Relaxed structures: Fm-3m LiBr(100) on Fm-3m NaCl(100)

1 cell of LiBr(100) on 1 of NaCl(100), with [01-1] along [011]; the film is strained by +2.0% and +2.0% in the plane and −1.1% along its normal. The learned potential PET-MAD placed the film on the substrate, for up to three pairs of terminations. DFT then relaxed up to 6 Å on each side of the interface, with the rest of the substrate held and the rest of the film rigid, and the same atoms of each slab alone.

The interface (7 Br, 7 Cl, 7 Li and 7 Na atoms), relaxed in r2SCAN+rVV10:
28
Lattice="3.9255 0 0 0 3.9255 0 0 0 50.4" pbc="T T F"
Cl 1.966 1.96 7.403
Na 0.003 3.925 7.509
Na 1.974 1.968 10.216
Cl 0.003 3.925 10.248
Na 0 0 13.015
Cl 1.963 1.963 13.015
Cl 0 0 15.791
Na 1.963 1.963 15.791
Na 0 0 18.566
Cl 1.963 1.963 18.566
Cl 3.914 0.015 21.337
Na 1.951 1.976 21.357
Na 3.909 0.024 24.077
Cl 1.946 1.987 24.177
Li 1.937 1.97 26.781
Br 3.905 0.037 26.894
Li 0.002 0.043 29.538
Br 1.934 2.005 29.521
Br 3.9 0.045 32.197
Li 1.937 2.007 32.197
Li 3.9 0.045 34.889
Br 1.937 2.007 34.889
Br 3.9 0.045 37.58
Li 1.937 2.007 37.58
Br 1.936 2.003 40.231
Li 3.913 0.053 40.312
Li 1.94 2.01 42.776
Br 3.902 0.04 42.997

The strained slab of Fm-3m LiBr(100) alone (7 Br and 7 Li atoms), relaxed in r2SCAN+rVV10:
14
Lattice="3.9255 0 0 0 3.9255 0 0 0 30.24" pbc="T T F"
Br 3.901 0.04 7.012
Li 1.938 2.006 7.234
Li 3.899 0.045 9.697
Br 1.938 2.005 9.778
Br 3.9 0.045 12.428
Li 1.937 2.007 12.428
Li 3.9 0.045 15.12
Br 1.937 2.007 15.12
Br 3.9 0.045 17.811
Li 1.937 2.007 17.811
Li 3.913 0.053 20.543
Br 1.936 2.003 20.462
Li 1.94 2.01 23.007
Br 3.902 0.04 23.228
